Relaxed structures from a DFT study of an O vacancy near the interface of amorphous HfO2 on amorphous In3GaZn2O8

They can include metastable forms and reference structures, such as a clean host or a free molecule. Learned potentials proposed many of the starting structures, and made any amorphous part.

A reaction's end (Ga10H2Hf40In30O159Zn20), relaxed in r2SCAN:
261
Lattice="11 0 0 0 11 0 0 0 26.6804" pbc="T T T"
O 4.339 5.728 0.323
In 1.727 9.248 0.265
O 5.074 10.987 0.513
Ga 0.842 4.069 0.744
O 3.474 8.25 0.732
O 10.518 5.386 0.905
In 9.632 1.815 0.951
Zn 5.084 1.857 1.071
O 0.403 7.779 1.124
O 6.999 5.285 1.431
Zn 6.91 7.383 1.428
O 7.432 9.639 1.483
O 8.858 7.328 1.581
In 9.637 9.373 1.8
O 0.588 2.599 1.911
O 0.729 10.192 1.926
In 1.887 0.941 2.012
O 1.943 5.029 1.995
In 4.867 9.492 1.967
In 3.669 6.485 2.112
Zn 7.242 0.389 2.302
In 8.887 5.255 2.328
O 3.582 2.148 2.407
Ga 0.74 6.446 2.4
O 9.26 0.388 2.482
O 6.43 2.249 2.508
Zn 5.934 4.096 2.472
O 9.152 3.191 2.751
O 5.392 7.592 2.768
O 3.148 10.4 2.964
Zn 3.033 3.776 3.304
O 2.128 7.316 3.296
O 4.603 5.002 3.477
O 5.808 10.684 3.552
O 10.522 5.893 3.664
Zn 4.285 0.862 3.818
In 1.58 9.223 3.752
Zn 7.775 2.414 3.949
O 10.299 9.069 3.898
In 10.997 3.396 3.976
O 7.901 5.611 4.225
O 0.72 1.28 4.254
In 9.993 0.109 4.529
In 5.788 6.56 4.67
In 9.265 7.357 4.686
O 1.871 3.886 4.821
O 8.044 0.666 4.921
O 7.302 8.072 4.887
In 6.664 9.922 5.339
O 3.55 1.391 5.466
O 7.067 3.075 5.648
O 9.797 3.636 5.646
O 3.881 6.888 5.725
Ga 8.097 4.64 5.839
O 1.901 9.189 5.814
In 1.573 1.301 6.224
In 2.65 5.229 6.225
O 4.765 9.724 6.342
O 6.331 5.47 6.361
O 10.729 0.079 6.536
O 9.912 7.994 6.547
Ga 3.429 8.438 6.6
Ga 4.296 0.447 6.875
In 7.673 1.423 6.917
Zn 5.526 3.563 6.861
Zn 0.35 9.202 6.984
O 7.495 10.36 7.208
O 5.623 1.56 7.445
O 8.835 5.378 7.398
O 1.023 5.548 7.424
O 3.844 4.173 7.502
In 10.558 4.007 7.679
O 2.757 0.384 7.847
O 0.87 2.325 7.935
Ga 9.139 7.124 7.931
O 9.082 2.3 8.096
Zn 6.497 6.02 8.171
O 3.027 8.092 8.406
In 10.332 0.559 8.605
O 6.413 4.019 8.791
O 7.546 7.605 8.752
O 0.614 9.74 8.869
Zn 1.429 6.647 8.966
In 7.106 9.754 9.143
O 10.417 7.015 9.254
Zn 2.142 2.057 9.376
Zn 5.492 1.315 9.463
In 4.408 4.43 9.549
In 2.704 9.959 9.455
O 4.966 10.39 9.612
O 9.167 9.981 9.676
O 7.347 1.05 9.835
In 8.052 3.246 9.79
O 10.036 4.245 9.792
O 5.367 6.386 9.766
O 4.043 2.439 9.909
O 2.72 5.58 10.147
Ga 10.597 8.758 10.238
O 10.42 1.209 10.55
In 3.736 7.355 10.609
O 2.339 0.539 10.73
O 1.386 7.791 10.701
Ga 9.794 5.92 10.768
O 7.994 5.301 11.146
In 7.01 7.113 11.054
O 1.651 3.01 11.182
O 6.654 9.15 11.211
O 9.201 7.682 11.317
In 8.612 0.4 11.466
In 10.61 3.045 11.63
O 3.504 9.157 11.565
Ga 5.114 10.147 11.586
Zn 0.795 0.404 11.847
O 8.507 2.721 11.795
In 3.548 1.974 11.953
O 0.013 9.642 11.978
O 4.037 4.097 12.121
In 2.036 4.863 12.052
O 10.872 5.255 12.16
O 5.413 0.919 12.259
O 5.245 6.866 12.458
In 1.427 8.302 12.763
Zn 8.076 4.341 12.875
In 9.169 8.906 13.041
O 10.804 1.479 13.173
Ga 4.952 5.214 13.217
H 7.489 2.091 13.341
O 2.29 6.471 13.438
O 2.586 1.022 13.576
O 5.17 9.905 13.681
O 6.399 4.258 13.766
O 1.192 3.913 13.942
O 10.685 7.578 13.88
Zn 5.833 8.077 13.936
O 7.702 7.728 13.952
H 7.553 2.175 14.096
Hf 6.197 0.542 14.28
O 9.248 4.649 14.382
Hf 0.053 5.674 14.366
Zn 3.319 10.392 14.356
Zn 9.8 0.658 14.735
Hf 1.155 2.064 14.689
O 2.252 8.776 14.704
O 4.313 5.339 14.995
O 5.071 2 15.074
O 8.028 0.264 15.233
Hf 3.102 6.986 15.395
O 0.493 10.943 15.398
Zn 8.296 6.772 15.477
O 4.885 8.007 15.648
O 10.364 2.396 15.67
Hf 5.791 3.967 15.723
O 1.493 5.867 15.94
O 2.428 2.419 16.248
O 7.473 2.752 16.233
O 9.991 6.001 16.25
O 5.812 10.862 16.218
O 6.987 5.452 16.342
O 3.1 10.763 16.315
Hf 9.227 3.906 16.371
Hf 1.363 9.745 16.682
Hf 4.289 1.276 16.888
O 7.613 7.96 17.006
Hf 7.754 0.897 17.238
Hf 5.777 8.954 17.183
O 4.702 3.441 17.338
O 2.503 7.858 17.324
O 10.789 8.316 17.377
O 0.063 4.105 17.589
O 9.456 10.693 17.594
Hf 0.594 6.439 17.686
Hf 1.937 3.341 17.925
O 8.569 4.623 18.183
O 5.947 1.315 18.321
O 9.144 2.046 18.27
Hf 7.063 6.04 18.317
Hf 9.012 8.824 18.297
O 5.287 7.413 18.403
O 4.471 9.922 18.528
O 7.204 10.049 18.487
O 1.263 10.686 18.48
O 3.33 1.942 18.694
O 2.138 5.186 18.74
O 0.832 2.137 19.118
Hf 10.428 0.562 19.222
Hf 5.233 3.045 19.439
Hf 9.976 3.662 19.421
O 5.957 4.871 19.353
Hf 3.566 8.162 19.353
O 10.631 5.866 19.505
O 8.326 7.2 19.46
O 1.438 7.72 19.739
O 9.974 9.508 19.969
Hf 5.886 10.726 20.024
Hf 2.468 0.681 20.083
O 6.793 2.471 20.529
O 4.49 1.041 20.721
O 9.781 1.938 20.711
O 8.665 4.514 20.718
Hf 1.484 5.779 20.651
O 3.591 6.601 20.651
O 2.691 9.711 20.721
O 5.072 9.06 20.91
O 0.605 0.19 21
O 0.438 3.991 21.035
O 4.252 3.703 21.129
Hf 9.263 6.352 21.13
Hf 0.672 9.082 21.184
O 7.322 10.668 21.374
O 2.271 1.928 21.712
O 0.068 6.981 21.883
Hf 7.474 3.495 22.019
Hf 0.282 2.146 22.078
O 8.007 7.619 22.086
Hf 4.375 5.502 22.199
O 6.387 5.21 22.39
O 2.237 5.636 22.535
Hf 4.132 2.152 22.638
Hf 3.89 9.135 22.577
Hf 8.182 9.535 22.664
O 1.94 8.566 22.809
O 10.198 9.403 22.787
O 4.18 0.031 23.112
O 8.836 5.355 23.079
O 6.172 2.361 23.265
O 8.893 2.606 23.284
O 4.779 7.369 23.272
O 4.021 4.059 23.613
O 0.59 0.668 23.724
O 0.428 3.246 23.814
Hf 7.248 6.588 23.804
Hf 1.343 6.872 23.828
O 7.255 8.649 24.268
O 8.604 10.919 24.256
Hf 9.722 4.2 24.543
O 3.205 1.836 24.551
Hf 7.513 1.704 24.687
Hf 10.497 10.242 24.688
O 6.126 0.184 24.923
O 10.921 5.906 24.896
O 3.73 9.197 24.861
O 5.751 5.791 25
O 2.793 6.304 25.054
O 0.579 8.499 25.24
Hf 4.12 0.117 25.256
Hf 1.171 1.885 25.267
O 8.042 3.509 25.496
O 8.398 6.268 25.493
Hf 3.862 4.303 25.586
Hf 4.478 7.379 25.592
Hf 7.274 9.888 26.087
O 10.845 0.549 26.205
O 10.598 3.112 26.198
O 9.283 9.142 26.217
O 5.296 3.128 26.336
O 2.168 3.506 26.274
Zn 6.753 4.684 26.306
Hf 10.027 7.109 26.35
O 2.389 0.31 26.514
O 7.926 0.956 26.646
O 6.037 8.281 26.569

A reaction's end (Ga10H2Hf40In30O159Zn20), relaxed in r2SCAN:
261
Lattice="11 0 0 0 11 0 0 0 26.6804" pbc="T T T"
In 1.709 9.258 0.244
O 4.329 5.763 0.323
O 5.053 0.03 0.502
Ga 0.824 4.092 0.741
O 3.459 8.274 0.716
O 10.495 5.405 0.911
In 9.619 1.841 0.954
Zn 5.058 1.89 1.077
O 0.388 7.8 1.118
O 7 5.306 1.415
Zn 6.887 7.391 1.408
O 7.399 9.674 1.465
O 8.834 7.349 1.565
In 9.58 9.4 1.786
In 1.877 0.971 1.931
O 0.564 2.617 1.907
In 4.856 9.513 1.937
O 0.663 10.243 1.866
O 1.929 5.063 1.976
In 3.645 6.519 2.114
Zn 7.198 0.438 2.264
In 8.869 5.272 2.345
O 3.553 2.18 2.399
Zn 5.911 4.124 2.429
Ga 0.715 6.463 2.395
O 9.203 0.419 2.486
O 6.413 2.283 2.517
O 9.123 3.206 2.777
O 5.38 7.617 2.751
O 3.105 10.427 2.885
Zn 3.013 3.811 3.296
O 2.091 7.364 3.276
O 4.596 5.022 3.451
O 5.763 10.72 3.521
In 1.491 9.277 3.64
O 10.491 5.935 3.662
Zn 4.217 0.864 3.801
O 10.227 9.094 3.877
Zn 7.723 2.447 3.994
In 10.972 3.391 3.994
O 0.633 1.288 4.269
O 7.878 5.615 4.253
In 9.904 0.125 4.524
In 5.778 6.569 4.656
In 9.234 7.375 4.69
O 1.835 3.969 4.781
O 7.282 8.104 4.86
O 7.97 0.695 4.978
In 6.618 9.947 5.301
O 3.448 1.37 5.444
O 3.819 6.903 5.587
O 7.032 3.103 5.715
O 9.774 3.665 5.657
O 1.814 9.374 5.682
Ga 8.077 4.659 5.888
In 1.494 1.129 6.209
In 2.593 5.275 6.223
O 4.704 9.728 6.253
O 6.327 5.548 6.395
Ga 3.32 8.48 6.38
O 10.619 0.008 6.528
O 9.925 7.899 6.576
Ga 4.218 0.427 6.832
Zn 5.487 3.617 6.881
In 7.57 1.412 7.004
Zn 0.34 9.151 6.971
O 7.359 10.334 7.232
O 5.506 1.565 7.425
O 3.821 4.262 7.504
O 8.825 5.303 7.492
O 0.996 5.516 7.487
In 10.568 3.954 7.684
O 2.705 0.282 7.853
O 0.818 2.217 7.922
Ga 9.204 7.024 7.986
O 9.042 2.307 8.098
O 2.749 8.099 8.073
Zn 6.386 6.08 8.222
In 10.277 0.572 8.563
O 6.327 4.096 8.815
O 7.598 7.537 8.799
O 0.417 9.713 8.879
Zn 1.55 6.7 8.969
In 6.946 9.599 9.108
Zn 2.113 1.906 9.34
Zn 5.343 1.219 9.423
O 10.482 7.042 9.373
In 2.593 9.753 9.414
In 4.329 4.441 9.572
O 7.212 1.213 9.718
O 8.951 10.044 9.719
O 4.869 10.269 9.689
In 7.999 3.35 9.777
O 10.037 4.21 9.807
O 3.955 2.408 9.863
O 5.295 6.479 9.859
O 2.683 5.578 10.228
Ga 10.325 8.828 10.225
O 10.36 1.142 10.539
O 1.847 8.033 10.61
O 2.304 0.369 10.704
Ga 9.804 5.855 10.813
In 7.025 7.054 11.13
In 3.789 7.224 11.147
O 1.63 2.893 11.179
O 8.005 5.231 11.192
O 6.654 9.107 11.22
In 8.431 0.554 11.275
O 9.159 7.635 11.377
In 10.593 2.961 11.635
Ga 5.148 10.109 11.668
Zn 0.734 0.297 11.793
O 8.482 2.683 11.787
In 3.502 1.873 11.904
O 10.926 9.514 11.923
O 4.075 4.011 12.078
In 2.052 4.741 12.077
O 3.648 9.129 12.147
O 5.391 0.905 12.245
O 10.882 5.144 12.178
O 5.396 6.712 12.573
In 1.526 8.334 12.726
H 7.926 10.909 12.816
Zn 8.035 4.2 12.942
O 10.848 1.382 13.163
O 2.632 6.514 13.196
Ga 4.991 5.038 13.261
In 9.346 8.567 13.264
O 2.67 0.919 13.579
O 6.377 3.989 13.838
O 10.949 7.334 13.788
O 5.486 9.909 13.803
O 1.289 3.843 13.937
O 7.748 7.383 13.891
Zn 5.963 8.022 14.006
Hf 6.258 0.669 14.244
Zn 3.476 10.233 14.236
O 9.226 4.529 14.422
Hf 0.053 5.466 14.391
H 9.431 9.809 14.477
Hf 1.233 1.933 14.693
O 2.244 8.72 14.716
Zn 9.879 0.53 14.751
O 4.322 5.272 14.996
O 8.039 0.676 15.16
O 5.056 1.987 15.175
Hf 3.157 6.962 15.347
O 0.628 10.966 15.449
Zn 8.274 6.636 15.552
O 10.473 2.385 15.659
O 4.917 7.982 15.654
Hf 5.757 3.939 15.836
O 1.546 5.838 15.872
O 10.027 5.932 16.23
O 3.244 10.63 16.244
O 5.968 10.89 16.25
O 2.462 2.306 16.268
O 7.439 2.849 16.41
Hf 9.286 3.805 16.424
O 6.864 5.511 16.403
Hf 1.469 9.699 16.682
Hf 4.301 1.172 16.924
O 7.657 8.002 16.956
Hf 7.747 0.932 17.226
Hf 5.817 8.98 17.172
O 2.555 7.811 17.309
O 10.839 8.298 17.339
O 4.58 3.479 17.407
O 9.457 10.724 17.543
O 0.151 4.114 17.594
Hf 0.647 6.408 17.645
Hf 2.05 3.334 17.909
O 9.24 2.105 18.197
O 8.628 4.679 18.181
O 5.968 1.331 18.348
Hf 9.058 8.842 18.259
Hf 7.08 6.051 18.352
O 5.346 7.46 18.434
O 4.496 9.969 18.513
O 7.237 10.046 18.514
O 1.33 10.682 18.46
O 3.369 1.893 18.71
O 2.181 5.202 18.734
O 0.908 2.15 19.111
Hf 10.489 0.593 19.162
Hf 10.037 3.7 19.415
O 5.988 4.862 19.366
O 8.37 7.243 19.449
Hf 3.614 8.182 19.366
Hf 5.239 3.041 19.463
O 10.678 5.894 19.49
O 1.488 7.748 19.743
O 10.027 9.542 19.916
Hf 5.922 10.747 20.028
Hf 2.497 0.691 20.106
O 6.826 2.486 20.529
Hf 1.519 5.804 20.63
O 3.63 6.616 20.649
O 4.525 1.067 20.746
O 9.818 1.953 20.658
O 8.701 4.537 20.71
O 2.719 9.727 20.735
O 5.089 9.083 20.906
O 0.623 0.21 20.98
O 0.467 4.011 21.03
O 4.26 3.722 21.138
Hf 9.288 6.379 21.114
Hf 0.692 9.104 21.167
O 7.34 10.702 21.39
O 2.285 1.945 21.726
O 0.084 7.006 21.871
Hf 7.495 3.525 22.007
Hf 0.291 2.161 22.058
O 8.017 7.633 22.075
Hf 4.384 5.522 22.213
O 6.396 5.231 22.384
O 2.249 5.662 22.526
Hf 4.144 2.175 22.648
Hf 3.897 9.158 22.579
Hf 8.191 9.546 22.658
O 1.948 8.589 22.809
O 10.205 9.427 22.767
O 4.181 0.053 23.114
O 8.844 5.377 23.069
O 6.186 2.391 23.259
O 8.912 2.619 23.259
O 4.787 7.391 23.27
O 4.026 4.08 23.625
O 0.593 0.687 23.706
O 0.433 3.268 23.8
Hf 7.25 6.606 23.794
Hf 1.339 6.892 23.814
O 8.607 10.931 24.248
O 7.258 8.664 24.259
Hf 9.727 4.221 24.529
O 3.208 1.86 24.557
Hf 7.525 1.718 24.665
Hf 10.501 10.266 24.673
O 6.127 0.208 24.912
O 10.921 5.926 24.896
O 3.727 9.218 24.854
O 5.75 5.816 24.996
O 2.788 6.323 25.044
Hf 1.161 1.915 25.247
O 0.569 8.519 25.226
Hf 4.117 0.138 25.251
O 8.038 3.529 25.464
O 8.393 6.283 25.483
Hf 3.85 4.331 25.596
Hf 4.472 7.399 25.584
Hf 7.272 9.909 26.068
O 10.829 0.588 26.18
O 10.589 3.141 26.191
O 9.277 9.164 26.209
O 2.16 3.519 26.281
Zn 6.759 4.702 26.288
Hf 10.015 7.127 26.349
O 5.287 3.173 26.359
O 2.369 0.321 26.49
O 7.922 0.983 26.634
O 6.025 8.313 26.555

A reaction's end (Ga10H2Hf40In30O159Zn20), relaxed in r2SCAN:
261
Lattice="11 0 0 0 11 0 0 0 26.6804" pbc="T T T"
O 4.336 5.747 0.321
In 1.721 9.254 0.258
O 5.077 10.998 0.5
Ga 0.833 4.08 0.744
O 3.47 8.263 0.721
O 10.505 5.393 0.902
In 9.625 1.826 0.952
Zn 5.086 1.862 1.078
O 0.398 7.786 1.118
O 7.004 5.291 1.423
Zn 6.899 7.381 1.421
O 7.417 9.661 1.481
O 8.846 7.336 1.568
In 9.614 9.381 1.793
O 0.587 2.604 1.909
O 0.702 10.212 1.898
In 1.888 0.951 1.98
O 1.94 5.05 1.976
In 4.866 9.501 1.956
In 3.661 6.502 2.113
Zn 7.229 0.4 2.327
In 8.884 5.259 2.336
O 3.582 2.151 2.411
Ga 0.731 6.453 2.399
O 9.244 0.399 2.477
O 6.441 2.261 2.502
Zn 5.932 4.103 2.455
O 9.153 3.194 2.756
O 5.388 7.601 2.76
O 3.131 10.407 2.926
Zn 3.031 3.79 3.282
O 2.113 7.339 3.284
O 4.606 5.008 3.459
O 5.778 10.694 3.549
O 10.506 5.913 3.661
In 1.54 9.248 3.702
Zn 4.239 0.849 3.837
O 10.266 9.072 3.885
Zn 7.766 2.438 3.961
In 10.999 3.369 3.991
O 7.89 5.598 4.237
O 0.7 1.259 4.265
In 9.957 0.108 4.52
In 5.78 6.553 4.668
In 9.248 7.357 4.687
O 1.862 3.936 4.776
O 8.008 0.667 4.916
O 7.29 8.074 4.867
In 6.639 9.916 5.329
O 3.502 1.353 5.491
O 9.781 3.607 5.646
O 7.048 3.078 5.667
O 3.845 6.889 5.652
O 1.864 9.288 5.755
Ga 8.089 4.635 5.861
In 1.536 1.146 6.244
In 2.631 5.231 6.218
O 4.742 9.711 6.312
O 6.33 5.489 6.381
O 10.655 0.028 6.529
Ga 3.376 8.449 6.509
O 9.913 7.932 6.56
Ga 4.273 0.417 6.894
In 7.646 1.406 6.919
Zn 5.518 3.566 6.886
Zn 0.334 9.164 6.971
O 7.457 10.34 7.21
O 5.596 1.546 7.444
O 8.847 5.32 7.428
O 3.844 4.204 7.505
O 1.023 5.486 7.456
In 10.561 3.947 7.685
O 2.751 0.3 7.894
O 0.84 2.234 7.933
Ga 9.166 7.054 7.957
O 9.049 2.277 8.109
Zn 6.428 6.022 8.2
O 2.911 8.06 8.252
In 10.277 0.523 8.601
O 6.378 4.024 8.824
O 7.559 7.543 8.77
O 0.559 9.729 8.846
Zn 1.514 6.67 8.941
In 7.081 9.689 9.137
Zn 2.154 1.918 9.333
O 10.467 6.974 9.28
Zn 5.468 1.267 9.451
In 2.67 9.782 9.497
In 4.358 4.422 9.56
O 4.972 10.331 9.632
O 9.12 9.943 9.674
O 7.32 1.043 9.845
In 8.01 3.214 9.823
O 10.014 4.189 9.806
O 5.311 6.4 9.822
O 4.019 2.403 9.878
O 2.689 5.58 10.208
Ga 10.565 8.742 10.204
O 10.383 1.153 10.553
O 1.512 7.938 10.645
O 2.343 0.432 10.728
Ga 9.79 5.857 10.778
In 7.021 7.042 11.048
In 3.753 7.221 10.988
O 1.649 2.937 11.176
O 7.994 5.218 11.194
O 6.677 9.091 11.236
O 9.192 7.617 11.293
In 8.554 0.383 11.491
In 10.598 2.989 11.597
Ga 5.161 10.124 11.589
O 3.581 9.137 11.709
Zn 0.77 0.36 11.805
O 8.494 2.628 11.85
In 3.534 1.917 11.909
O 10.963 9.604 11.962
O 4.052 4.05 12.097
In 2.032 4.779 12.085
O 5.432 0.913 12.249
O 10.878 5.202 12.168
O 5.338 6.767 12.528
In 1.411 8.306 12.755
Zn 8.044 4.194 12.922
In 9.125 8.874 12.979
O 10.88 1.476 13.161
Ga 4.976 5.103 13.246
O 2.521 6.538 13.265
O 2.654 1.017 13.594
O 5.259 9.927 13.737
O 6.367 4.052 13.799
O 10.711 7.509 13.811
O 7.719 7.671 13.931
O 1.249 3.936 13.966
Zn 5.871 8.075 13.954
Hf 6.197 0.625 14.244
Zn 3.368 10.354 14.323
O 9.2 4.635 14.405
Hf 10.996 5.626 14.359
Zn 9.836 0.761 14.706
Hf 1.223 2.055 14.688
O 2.238 8.776 14.688
O 4.322 5.316 15.001
O 8.032 0.489 15.124
O 5.051 1.997 15.129
Hf 3.128 6.997 15.348
H 9.742 9.025 15.387
H 9.11 9.427 15.382
O 0.525 10.99 15.417
Zn 8.272 6.747 15.486
O 4.894 8.013 15.649
O 10.43 2.454 15.654
Hf 5.782 3.959 15.783
O 1.484 5.929 15.863
O 9.987 6.003 16.244
O 5.902 10.885 16.226
O 2.451 2.389 16.273
O 7.464 2.801 16.302
O 3.156 10.723 16.292
Hf 9.242 3.899 16.4
O 6.945 5.486 16.355
Hf 1.397 9.763 16.681
Hf 4.3 1.239 16.923
O 7.614 7.978 17.004
Hf 7.747 0.931 17.221
Hf 5.785 8.979 17.183
O 2.52 7.861 17.307
O 4.662 3.446 17.373
O 10.812 8.333 17.38
O 0.103 4.139 17.587
O 9.435 10.724 17.576
Hf 0.623 6.452 17.66
Hf 1.978 3.352 17.931
O 9.184 2.094 18.227
O 8.589 4.668 18.188
O 5.967 1.332 18.337
Hf 7.067 6.067 18.325
Hf 9.02 8.843 18.299
O 5.299 7.446 18.416
O 4.476 9.966 18.518
O 7.21 10.052 18.505
O 1.28 10.71 18.47
O 3.343 1.934 18.711
O 2.16 5.215 18.724
O 0.853 2.163 19.116
Hf 10.444 0.594 19.198
O 5.965 4.885 19.347
Hf 10.002 3.696 19.417
Hf 3.578 8.186 19.357
Hf 5.24 3.059 19.456
O 10.65 5.896 19.495
O 8.338 7.23 19.463
O 1.456 7.749 19.738
O 9.988 9.54 19.952
Hf 5.901 10.744 20.032
Hf 2.478 0.699 20.102
O 6.81 2.497 20.531
Hf 1.497 5.806 20.64
O 3.602 6.623 20.65
O 4.506 1.065 20.735
O 9.792 1.961 20.685
O 8.681 4.534 20.713
O 2.698 9.733 20.726
O 5.073 9.081 20.904
O 0.606 0.213 20.991
O 0.451 4.015 21.029
O 4.251 3.725 21.131
Hf 9.274 6.372 21.126
Hf 0.677 9.105 21.181
O 7.328 10.692 21.386
O 2.273 1.949 21.722
O 0.076 7.003 21.876
Hf 7.488 3.522 22.021
Hf 0.28 2.165 22.073
O 8.013 7.632 22.084
Hf 4.376 5.522 22.206
O 6.389 5.229 22.386
O 2.24 5.657 22.528
Hf 4.138 2.173 22.644
Hf 3.893 9.152 22.58
Hf 8.186 9.547 22.665
O 1.943 8.586 22.807
O 10.203 9.418 22.779
O 4.177 0.049 23.111
O 8.838 5.367 23.072
O 6.18 2.383 23.26
O 8.91 2.617 23.27
O 4.785 7.386 23.268
O 4.023 4.078 23.617
O 0.588 0.685 23.715
O 0.433 3.266 23.809
Hf 7.248 6.603 23.802
Hf 1.342 6.889 23.824
O 8.61 10.93 24.247
O 7.256 8.662 24.265
Hf 9.724 4.217 24.541
O 3.209 1.854 24.553
Hf 7.523 1.712 24.674
Hf 10.499 10.258 24.684
O 6.128 0.2 24.911
O 10.922 5.921 24.894
O 3.734 9.211 24.854
O 5.751 5.807 24.998
O 2.792 6.32 25.047
O 0.577 8.514 25.233
Hf 4.121 0.132 25.253
Hf 1.169 1.903 25.259
O 8.036 3.523 25.475
O 8.399 6.274 25.484
Hf 3.857 4.318 25.592
Hf 4.478 7.393 25.591
Hf 7.269 9.907 26.087
O 10.845 0.568 26.195
O 10.592 3.124 26.194
O 9.278 9.156 26.212
O 2.163 3.518 26.274
Zn 6.752 4.69 26.299
O 5.287 3.148 26.351
Hf 10.021 7.12 26.35
O 2.386 0.319 26.504
O 7.931 0.971 26.628
O 6.037 8.294 26.564
